Relaxed surfaces of V2Nb3N6 (P63/mcm)

Miller indices refer to the conventional cell with roughly a = 5.1 Å, c = 10.0 Å. A slab's termination, or an adsorbate's site, needn't be the most stable one. Unless it was free, the lattice is the bulk crystal's, which may come from another functional.

A (0001) slab (48 N, 24 Nb and 16 V atoms, net moment 9.6 μB), relaxed in r2SCAN:
88
Lattice="5.1267 0 0 0 8.8797 0 0 0 34.6522" pbc="T T F"
V 2.564 1.48 7.723
V 0 5.919 7.723
N 3.365 0.076 8.515
N 0.948 1.488 8.515
N 3.379 2.875 8.515
N 0.802 4.516 8.515
N 3.511 5.928 8.515
N 0.816 7.315 8.515
Nb 4.365 1.464 9.839
Nb 1.676 3.047 9.839
Nb 4.213 4.367 9.839
Nb 1.802 5.904 9.839
Nb 4.24 7.487 9.839
Nb 1.65 8.807 9.839
N 3.348 0.014 11.163
N 0.903 1.534 11.164
N 3.441 2.891 11.163
N 0.784 4.454 11.163
N 3.466 5.973 11.164
N 0.877 7.331 11.163
V 2.564 1.48 12.1
V 0 5.92 12.1
V 0 2.959 12.547
V 2.564 7.399 12.547
N 1.784 -0.001 13.502
N 4.236 1.545 13.502
N 1.672 2.895 13.502
N 4.348 4.439 13.502
N 1.672 5.985 13.502
N 4.235 7.335 13.502
Nb 3.476 0.025 14.828
Nb 0.848 1.417 14.828
Nb 3.368 2.998 14.828
Nb 0.913 4.465 14.828
Nb 3.411 5.857 14.828
Nb 0.804 7.437 14.828
N 4.246 1.551 16.148
N 1.661 2.901 16.148
N 4.348 4.427 16.148
N 1.682 5.991 16.148
N 4.224 7.341 16.148
N 1.785 8.867 16.148
V 0 2.96 17.204
V 2.564 7.399 17.204
V 2.563 1.48 17.448
V 0 5.92 17.448
N 3.342 0.012 18.504
N 0.902 1.539 18.504
N 3.444 2.889 18.504
N 0.779 4.452 18.504
N 3.466 5.979 18.504
N 0.881 7.329 18.504
Nb 4.322 1.442 19.824
Nb 1.716 3.023 19.824
Nb 4.214 4.415 19.824
Nb 1.759 5.882 19.824
Nb 4.279 7.463 19.824
Nb 1.65 8.855 19.824
N 3.342 0.001 21.15
N 0.892 1.545 21.15
N 3.454 2.895 21.15
N 0.779 4.441 21.15
N 3.455 5.985 21.15
N 0.891 7.335 21.15
V 2.563 1.48 22.105
V 0 5.92 22.105
V 0 2.96 22.552
V 2.563 7.4 22.552
N 4.249 1.549 23.489
N 1.66 2.906 23.489
N 4.342 4.425 23.489
N 1.686 5.989 23.489
N 4.224 7.346 23.489
N 1.779 8.865 23.489
Nb 3.477 0.073 24.813
Nb 0.887 1.393 24.813
Nb 3.325 2.975 24.813
Nb 0.913 4.513 24.813
Nb 3.45 5.832 24.813
Nb 0.761 7.415 24.813
N 4.311 1.565 26.137
N 1.616 2.952 26.137
N 4.325 4.364 26.137
N 1.747 6.004 26.137
N 4.179 7.392 26.137
N 1.762 8.804 26.137
V 0 2.96 26.93
V 2.563 7.4 26.93

A (0001) slab (24 N, 12 Nb and 8 V atoms, net moment 9.2 μB), relaxed in r2SCAN with the first 22 atoms held:
44
Lattice="5.1267 0 0 -2.5633 4.4398 0 0 0 33.4898" pbc="T T F"
V 2.563 1.48 12.358
V 0 2.96 12.358
N 1.777 0 13.52
N -0.889 1.539 13.52
N 1.675 2.901 13.52
Nb 3.476 0 14.842
Nb 0.825 1.429 14.842
Nb -1.738 3.01 14.842
N 1.777 0 16.164
N -0.889 1.539 16.164
N 1.675 2.901 16.164
V 2.563 1.48 17.326
V 0 2.96 17.326
N 3.349 0 18.488
N 0.889 1.539 18.488
N -1.675 2.901 18.488
Nb 1.651 0 19.81
Nb -0.825 1.429 19.81
Nb 1.738 3.01 19.81
N 3.349 0 21.132
N 0.889 1.539 21.132
N -1.675 2.901 21.132
V 2.563 1.48 7.554
V 0 2.96 7.554
N 3.37 0 8.446
N 0.879 1.522 8.446
N -1.685 2.918 8.446
Nb 1.65 0 9.848
Nb -0.825 1.429 9.848
Nb 1.738 3.011 9.848
N 3.339 0 11.145
N 0.894 1.548 11.145
N -1.67 2.892 11.145
V 2.563 1.48 22.283
V 0 2.96 22.283
N 1.815 0 23.452
N -0.908 1.572 23.452
N 1.656 2.868 23.452
Nb 3.459 0 24.886
Nb 0.834 1.445 24.886
Nb -1.729 2.995 24.886
N 1.759 0 25.919
N -0.879 1.523 25.919
N 1.684 2.917 25.919

A (10-12) slab (48 N, 24 Nb and 16 V atoms, net moment 10.4 μB), relaxed in r2SCAN with the first 32 atoms held:
88
Lattice="5.1267 0 0 0 13.3257 0 0 0 27.2759" pbc="T T F"
V 0 3.464 11.431
V 2.563 10.127 11.431
N 4.238 1.651 11.716
N 3.452 8.313 11.716
Nb 4.214 6.302 11.983
Nb 3.476 12.965 11.983
N 3.452 4.291 12.25
N 4.238 10.954 12.25
V 2.563 2.478 12.534
V 0 9.141 12.534
N 1.777 0.625 12.863
N 0.786 7.288 12.863
Nb 1.738 5.35 13.049
Nb 0.825 12.013 13.049
N 0.889 3.384 13.265
N 1.675 10.047 13.265
N 3.452 6.262 14.011
N 4.238 12.925 14.011
Nb 4.301 4.296 14.227
Nb 3.389 10.959 14.227
N 3.349 2.358 14.412
N 4.341 9.021 14.412
V 2.563 0.505 14.741
V 0 7.168 14.741
N 0.889 5.355 15.026
N 1.675 12.018 15.026
Nb 1.651 3.344 15.293
Nb 0.913 10.007 15.293
N 0.889 1.333 15.56
N 1.675 7.996 15.56
V 2.563 6.182 15.845
V 0 12.845 15.845
N 4.085 5.515 7.402
N 3.605 12.178 7.402
Nb 3.423 3.681 7.735
Nb 4.267 10.344 7.735
N 4.388 1.658 7.797
N 3.302 8.32 7.797
N 1.71 4.501 8.25
N 0.854 11.164 8.25
V 2.768 6.456 8.259
V 4.922 13.119 8.259
Nb 0.907 2.562 8.728
Nb 1.657 9.225 8.728
N 1.649 0.573 8.883
N 0.915 7.236 8.883
V 0.163 5.353 9.09
V 2.4 12.016 9.09
N 4.33 3.615 9.54
N 3.36 10.277 9.54
Nb 3.382 1.655 9.734
Nb 4.308 8.318 9.734
N 3.47 6.357 9.933
N 4.22 13.02 9.933
N 1.666 2.538 10.689
N 0.897 9.201 10.689
Nb 0.85 0.575 10.916
Nb 1.713 7.238 10.916
N 0.785 5.321 11.094
N 1.778 11.984 11.094
N 3.348 4.325 16.182
N 4.342 10.988 16.182
Nb 4.277 2.408 16.36
Nb 3.414 9.071 16.36
N 3.46 0.445 16.586
N 4.23 7.108 16.586
N 0.907 3.289 17.343
N 1.656 9.952 17.343
Nb 1.745 1.328 17.542
Nb 0.818 7.991 17.542
N 1.766 6.032 17.736
N 0.797 12.694 17.736
V 2.727 4.293 18.186
V 4.963 10.956 18.186
N 3.478 2.411 18.393
N 4.212 9.073 18.393
Nb 4.22 0.421 18.548
Nb 3.47 7.084 18.548
V 0.205 3.19 19.017
N 4.273 5.145 19.026
V 2.359 9.853 19.017
N 3.417 11.808 19.026
N 0.739 1.326 19.478
Nb 0.86 5.965 19.541
N 1.824 7.988 19.478
Nb 1.703 12.628 19.541
N 1.521 4.131 19.874
N 1.042 10.794 19.874

A (10-13) slab (48 N, 24 Nb and 16 V atoms, net moment 9.4 μB), relaxed in r2SCAN with the first 34 atoms held:
88
Lattice="5.1267 0 0 2.5633 16.6173 0 0 0 25.3761" pbc="T T F"
Nb 1.651 7.426 10.697
N 6.015 9.45 10.836
V 5.127 11.284 10.918
N 4.341 13.165 10.965
Nb 3.389 15.101 11.17
N 1.675 0.454 11.349
N 3.452 4.311 11.372
Nb 4.301 6.281 11.552
N 3.349 8.217 11.756
V 2.563 10.098 11.803
N 6.801 11.932 11.885
Nb 6.039 13.956 12.024
V 5.127 1.196 12.246
N 6.801 15.98 12.163
N 0.786 3.077 12.292
Nb 1.738 5.013 12.497
N 6.015 6.983 12.677
N 4.238 10.84 12.699
Nb 3.389 12.81 12.879
V 2.563 0.01 13.131
N 4.341 14.746 13.084
N 3.452 1.844 13.213
Nb 4.214 3.868 13.352
N 3.452 5.892 13.491
V 2.563 7.725 13.573
N 1.777 9.607 13.62
Nb 5.952 11.543 13.824
N 0.889 0.752 14.027
N 6.801 13.512 14.004
Nb 1.738 2.722 14.206
N 0.786 4.658 14.411
V 5.127 6.539 14.458
N 4.238 8.373 14.54
Nb 3.476 10.397 14.679
N 1.905 1.945 7.221
N 1.989 5.389 7.601
Nb 1.038 3.617 7.743
N 3.231 9.001 7.844
N 3.524 13.093 8.041
V 2.392 7.13 8.085
Nb 3.994 11.14 8.177
N 4.433 0.015 8.278
Nb 3.463 1.922 8.424
V 2.697 14.875 8.517
N 4.333 3.899 8.606
N 5.993 7.857 8.744
Nb 1.642 9.839 8.924
N 5.805 11.724 8.931
V 4.98 13.458 9.239
N 4.303 15.471 9.212
Nb 0.974 0.921 9.318
V 2.833 4.663 9.337
N 1.77 2.971 9.524
N 3.335 6.65 9.62
Nb 4.273 8.591 9.751
N 3.38 10.577 9.985
N 6.793 14.347 9.975
Nb 5.988 16.352 10.202
N 4.427 1.653 10.393
V 5.175 3.662 10.579
N 0.868 5.397 10.579
N 4.259 12.426 14.797
V 5.078 14.162 14.797
N 5.827 16.17 14.983
Nb 4.265 1.472 15.174
N 3.461 3.476 15.401
N 1.747 7.246 15.392
Nb 5.98 9.233 15.625
N 1.791 11.173 15.756
N 3.357 14.852 15.852
V 2.294 13.161 16.039
Nb 1.589 0.285 16.058
V 5.273 4.366 16.137
N 0.824 2.352 16.164
N 4.449 6.1 16.445
Nb 3.485 7.985 16.452
N 4.26 9.966 16.633
N 5.92 13.924 16.771
V 2.43 2.949 16.859
Nb 6.791 15.901 16.952
N 3.257 1.191 17.098
Nb 1.132 6.684 17.199
N 1.603 4.731 17.336
V 2.735 10.693 17.291
N 1.896 8.823 17.532
Nb 4.089 14.206 17.633
N 3.137 12.434 17.775
N 3.222 15.878 18.155

A (11-22) slab (60 N, 30 Nb and 20 V atoms, net moment 19.1 μB), relaxed in r2SCAN with the first 40 atoms held:
110
Lattice="8.8797 0 0 0 11.1807 0 0 0 26.3552" pbc="T T F"
N 0 10.676 11.065
Nb 4.44 9.105 11.227
N 2.901 10.629 11.156
N 5.979 10.629 11.156
Nb 1.429 9.065 11.305
Nb 7.45 9.065 11.305
N 0 4.631 11.946
N 2.901 4.678 11.855
N 5.979 4.678 11.855
N 4.44 7.152 12.131
N 1.539 7.105 12.222
N 7.341 7.105 12.222
Nb 0 2.678 12.85
Nb 3.01 2.718 12.772
Nb 5.869 2.718 12.772
N 1.539 1.154 12.921
N 7.341 1.154 12.921
N 4.44 1.107 13.012
V 1.48 5.304 13.178
V 7.4 5.304 13.178
V 2.96 10.894 13.178
V 5.92 10.894 13.178
N 4.44 9.501 13.343
N 1.539 9.454 13.434
N 7.341 9.454 13.434
Nb 0 7.93 13.505
Nb 3.01 7.89 13.583
Nb 5.869 7.89 13.583
N 1.539 3.503 14.133
N 7.341 3.503 14.133
N 4.44 3.456 14.224
N 0 5.976 14.409
N 2.901 5.929 14.5
N 5.979 5.929 14.5
Nb 1.429 1.543 15.05
Nb 7.45 1.543 15.05
Nb 4.44 1.502 15.128
N 2.901 11.159 15.199
N 5.979 11.159 15.199
N 0 11.112 15.29
N 0 6.81 7.594
N 1.594 9.325 7.809
N 7.286 9.325 7.809
N 1.591 3.501 8.335
N 7.289 3.501 8.335
Nb 0 4.897 8.304
Nb 3.027 4.9 8.299
Nb 5.853 4.9 8.299
N 4.44 3.339 8.406
N 4.44 0.496 8.561
V 1.301 7.744 8.623
V 7.579 7.744 8.623
V 2.976 1.912 8.823
V 5.904 1.912 8.823
N 1.58 0.617 8.912
N 7.3 0.617 8.912
Nb 0 10.351 8.877
Nb 2.948 10.242 9.02
Nb 5.932 10.242 9.02
N 1.629 5.807 9.492
N 7.251 5.807 9.492
N 4.44 5.795 9.589
N 2.904 8.284 9.926
N 5.976 8.284 9.926
N 0 8.366 9.858
Nb 1.427 3.882 10.502
Nb 7.453 3.882 10.502
Nb 4.44 3.874 10.568
N 0 2.277 10.737
N 2.911 2.325 10.651
N 5.968 2.325 10.651
V 1.446 0.873 10.949
V 7.434 0.873 10.949
V 2.943 6.53 10.914
V 5.937 6.53 10.914
V 2.943 4.077 15.441
V 5.937 4.077 15.441
V 1.446 9.735 15.406
V 7.434 9.735 15.406
N 0 8.331 15.618
N 2.911 8.282 15.705
N 5.968 8.282 15.705
Nb 4.44 6.734 15.787
Nb 1.427 6.726 15.853
Nb 7.453 6.726 15.853
N 2.904 2.324 16.429
N 5.976 2.324 16.429
N 0 2.242 16.497
N 4.44 4.813 16.766
N 1.629 4.801 16.863
N 7.251 4.801 16.863
Nb 2.948 0.366 17.335
Nb 5.932 0.366 17.335
N 1.58 9.99 17.443
N 7.3 9.99 17.443
Nb 0 0.257 17.479
V 2.976 8.696 17.532
V 5.904 8.696 17.532
V 1.301 2.864 17.732
V 7.579 2.864 17.732
N 4.44 10.112 17.794
N 4.44 7.269 17.95
N 1.591 7.107 18.02
N 7.289 7.107 18.02
Nb 0 5.711 18.051
Nb 3.027 5.708 18.056
Nb 5.853 5.708 18.056
N 1.594 1.282 18.546
N 7.286 1.282 18.546
N 0 3.797 18.761
